Relaxed surfaces of WRu3 (P63/mmc)

Miller indices refer to the conventional cell with roughly a = 5.5 Å, c = 4.4 Å. A slab's termination, or an adsorbate's site, needn't be the most stable one. Unless it was free, the lattice is the bulk crystal's, which may come from another functional.

A (0001) slab (18 Ru and 6 W atoms), relaxed in r2SCAN:
24
Lattice="5.4681 0 0 -2.7341 4.7355 0 0 0 25.5856" pbc="T T F"
Ru 1.363 0.787 7.423
Ru 4.105 0.787 7.423
Ru 2.734 3.161 7.423
W 0 3.157 7.524
Ru 0 1.591 9.5
W 2.734 1.579 9.526
Ru -1.356 3.94 9.5
Ru 1.356 3.94 9.5
Ru 1.361 0.786 11.691
Ru 4.107 0.786 11.691
Ru 2.734 3.164 11.691
W 0 3.157 11.795
W 2.734 1.579 13.79
Ru 0 1.572 13.895
Ru -1.373 3.95 13.895
Ru 1.373 3.95 13.895
Ru 1.378 0.795 16.086
Ru 4.091 0.795 16.086
Ru 2.734 3.145 16.086
W 0 3.157 16.06
W 2.734 1.579 18.061
Ru 0 1.574 18.163
Ru -1.371 3.948 18.163
Ru 1.371 3.948 18.163

A (10-10) slab (18 Ru and 6 W atoms), relaxed in r2SCAN:
24
Lattice="4.3382 0 0 0 5.4681 0 0 0 27.3682" pbc="T T F"
Ru 1.085 1.381 7.466
Ru 1.085 4.087 7.466
Ru 3.254 2.734 8.141
W 3.254 0 8.258
Ru 1.085 0 9.722
W 1.085 2.734 9.725
Ru 3.254 1.363 10.502
Ru 3.254 4.105 10.502
Ru 1.085 1.365 12.115
Ru 1.085 4.103 12.115
Ru 3.254 0 12.885
W 3.254 2.734 12.925
W 1.085 0 14.443
Ru 1.085 2.734 14.484
Ru 3.254 1.369 15.253
Ru 3.254 4.099 15.253
Ru 1.085 1.371 16.866
Ru 1.085 4.097 16.866
W 3.254 0 17.644
Ru 3.254 2.734 17.647
W 1.085 2.734 19.11
Ru 1.085 0 19.227
Ru 3.254 1.353 19.902
Ru 3.254 4.115 19.902

A (10-13) slab (48 Ru and 16 W atoms), relaxed in r2SCAN:
64
Lattice="5.4681 0 0 2.7341 14.8542 0 0 0 26.0348" pbc="T T F"
Ru 1.39 2.805 7.536
Ru 4.078 2.805 7.536
Ru 5.468 0.621 8.145
W 2.734 0.575 8.264
Ru 5.468 7.146 8.443
W 2.734 7.171 8.527
Ru 4.096 13.18 8.811
Ru 6.84 13.18 8.811
Ru 1.337 4.965 8.9
Ru 4.131 4.965 8.9
Ru 5.468 10.922 9.499
W 2.734 10.931 9.611
Ru 2.734 2.67 9.692
W 5.468 2.661 9.726
Ru 4.091 8.663 10.049
Ru 6.845 8.663 10.049
Ru 1.368 0.425 10.367
Ru 4.1 0.425 10.367
Ru 2.734 6.307 10.766
W 5.468 6.345 10.873
Ru 2.734 13.028 11.045
W 5.468 13.016 11.061
Ru 1.367 4.103 11.47
Ru 4.101 4.103 11.47
Ru 4.093 10.771 11.748
Ru 6.843 10.771 11.748
Ru 5.468 1.822 12.242
W 2.734 1.834 12.299
W 2.734 8.488 12.422
Ru 5.468 8.509 12.402
Ru 4.098 14.402 12.916
Ru 6.838 14.402 12.916
Ru 1.37 6.248 13.119
Ru 4.098 6.248 13.119
Ru 5.468 12.141 13.632
W 2.734 12.162 13.613
W 5.468 3.962 13.736
Ru 2.734 3.974 13.793
Ru 4.093 9.879 14.287
Ru 6.843 9.879 14.287
Ru 1.367 1.693 14.565
Ru 4.101 1.693 14.565
Ru 2.734 7.622 14.989
W 5.468 7.634 14.974
W 5.468 14.306 15.162
Ru 2.734 14.343 15.268
Ru 1.366 5.371 15.667
Ru 4.102 5.371 15.667
Ru 4.091 11.987 15.985
Ru 6.845 11.987 15.985
W 2.734 3.135 16.309
Ru 5.468 3.126 16.343
W 2.734 9.719 16.424
Ru 5.468 9.728 16.536
Ru 1.397 0.831 17.135
Ru 4.071 0.831 17.135
Ru 4.096 7.47 17.224
Ru 6.84 7.47 17.224
W 2.734 13.479 17.507
Ru 5.468 13.504 17.592
W 5.468 5.221 17.771
Ru 2.734 5.175 17.89
Ru 1.344 2.991 18.499
Ru 4.124 2.991 18.499

A (20-21) slab (30 Ru and 10 W atoms), relaxed in r2SCAN:
40
Lattice="5.4681 0 0 2.7341 9.8846 0 0 0 23.4" pbc="T T F"
Ru 2.734 4.328 7.39
Ru 4.194 9.312 7.442
Ru 6.742 9.312 7.442
W 5.468 4.469 7.574
Ru 5.468 1.65 7.711
W 2.734 1.827 7.828
Ru 4.08 6.626 7.753
Ru 6.856 6.626 7.753
Ru 2.734 8.185 9.427
Ru 1.356 3.212 9.453
Ru 4.113 3.212 9.453
W 5.468 8.191 9.493
Ru 1.384 0.554 9.733
Ru 4.084 0.554 9.733
W 2.734 5.497 9.759
Ru 5.468 5.515 9.793
Ru 5.468 2.095 11.525
Ru 4.1 7.043 11.513
Ru 6.837 7.043 11.513
W 2.734 2.112 11.564
W 2.734 9.312 11.836
Ru 1.368 4.381 11.887
Ru 4.1 4.381 11.887
Ru 5.468 9.329 11.875
W 2.734 5.927 13.641
Ru 5.468 5.909 13.607
Ru 1.35 0.985 13.667
Ru 4.118 0.985 13.667
W 5.468 3.233 13.907
Ru 4.113 8.212 13.947
Ru 6.824 8.212 13.947
Ru 2.734 3.239 13.973
Ru 1.388 4.798 15.647
Ru 4.08 4.798 15.647
W 2.734 9.597 15.572
Ru 5.468 9.774 15.689
W 5.468 6.955 15.826
Ru 1.274 2.112 15.959
Ru 4.194 2.112 15.959
Ru 2.734 7.096 16.01
